Computed properties of MgIr2O6 (P-421m)

This crystal was modelled from MgIr2O6 (P42/mnm; itself a constructed crystal) by rearranging the Mg and Ir atoms into a pattern of space group P-421m.

VASP relaxed the cell in r2SCAN, with PBE PAW potentials (O, Mg, Ir), a 520 eV cutoff, Gaussian smearing of 0.1 eV. A copy was also relaxed with PBEsol (VASP), the machine-learned potential MACE-MPA-0 and N12 (VASP).

Computing times, on virtual CPUs of a shared Intel Xeon server
Method | k-points | One run
r2SCAN (VASP) | 7×7×3 | 5.6 min on 2 CPUs
PBEsol (VASP) | 7×7×3 | 5.1 min on 1 CPU
N12 (VASP) | 7×7×3 | 2.2 min on 2 CPUs
LAK (VASP) | 7×7×3 | 4.9 min on 2 CPUs
MACE-MPA-0 | n/a | under 1 s on 1 CPU
One run is the wall time to compute the 18-atom cell from scratch, at fixed geometry with those k-points, plus any analysis of its bands, orbitals and charges, which differs between methods.

N12 is a nonseparable gradient functional of the Minnesota family, fitted to molecules and solids. The density of states is a broadened average over interpolated bands, and can be 20% or more from the value at the Fermi level itself.

data_MgIr2O6
_symmetry_space_group_name_H-M 'P-421m'
_symmetry_Int_Tables_number 113
_cell_length_a 4.538
_cell_length_b 4.538
_cell_length_c 9.397
_cell_angle_alpha 90
_cell_angle_beta 90
_cell_angle_gamma 90
loop_
_atom_site_label
_atom_site_fract_x
_atom_site_fract_y
_atom_site_fract_z
O1 0.3071 0.1929 0.4056
O2 0.307 0.193 0.0819
O3 0.2023 0.7023 0.2435
Mg1 0 0.5 0.4211
Ir1 0 0.5 0.0853
Ir2 0.5 0 0.2533

Property | Method and value
Formation energy (eV/atom) | r2SCAN gives −1.276, PBEsol gives −1.223, MACE-MPA-0 gives −1.290, N12 gives −1.084
Volume per atom (Å³) | r2SCAN gives 10.75, PBEsol gives 10.69, MACE-MPA-0 gives 11.13, N12 gives 10.52
Bulk modulus (GPa) | MACE-MPA-0 gives 179
Density of states within 0.4 eV of E_F (states/eV per atom) | r2SCAN gives 0.54, PBEsol gives 0.59, N12 gives 0.59

It has no band gap in r2SCAN, and the states at the Fermi level are mainly Ir d and O p.

At 0 K, MACE-MPA-0 finds no imaginary vibration in a supercell of 72 atoms. In r2SCAN another ordering, of space group P42/mnm, lies 74 meV/atom lower.